Relaxed point defects in NbZr2C3 (P-3m1)

Each is one defect in a periodic cell, named by the atoms that it adds and removes. Nearby atoms may have rearranged, and its site needn't be the most stable one. Unless it was free, the lattice is the bulk crystal's, which may come from another functional.

One C vacancy (C26Nb9Zr18), relaxed in r2SCAN:
53
Lattice="9.8126 0 0 -4.9063 8.4979 0 4.9063 2.8326 8.0304" pbc="T T T"
Nb 3.253 0.01 0.001
Nb 6.56 0.01 0.001
Nb 4.906 2.82 0.008
Nb 0 5.645 0.001
Nb -3.26 5.672 0.008
Nb 3.26 5.672 0.008
C 3.261 1.892 1.263
C 6.551 1.892 1.263
C -1.634 4.711 1.263
C 1.634 4.711 1.263
C 4.906 4.721 1.269
C -3.279 7.56 1.263
C 0 7.554 1.258
C 3.279 7.56 1.263
Zr 4.906 0.95 2.639
Zr -1.641 6.606 2.639
Zr 1.641 6.606 2.639
Zr 0 3.844 2.7
Zr 3.269 3.776 2.655
Zr 6.544 3.776 2.655
Zr 4.906 6.612 2.655
Zr -3.213 9.409 2.7
Zr 3.213 9.409 2.7
C 4.906 2.833 4.017
C 8.185 2.828 4.007
C 11.44 2.828 4.007
C 0 5.638 3.992
C 3.271 5.665 4.017
C 6.541 5.665 4.017
C -1.659 8.512 3.992
C 1.659 8.512 3.992
C 4.906 8.507 4.007
Zr 4.906 4.721 5.412
Zr 8.176 4.718 5.374
Zr 11.449 4.718 5.374
Zr 3.275 7.554 5.374
Zr 6.538 7.554 5.374
Zr 9.813 7.554 5.401
Zr 1.638 10.389 5.374
Zr 4.906 10.386 5.375
Zr 8.175 10.389 5.374
C 6.537 3.78 6.789
C 9.813 3.773 6.773
C 13.088 3.78 6.789
C 4.906 6.604 6.789
C 8.155 6.597 6.769
C 11.47 6.597 6.769
C 3.274 9.444 6.773
C 6.538 9.444 6.773
C 9.813 9.467 6.769
Nb 6.669 5.739 7.968
Nb 12.956 5.739 7.968
Nb 9.813 11.184 7.968
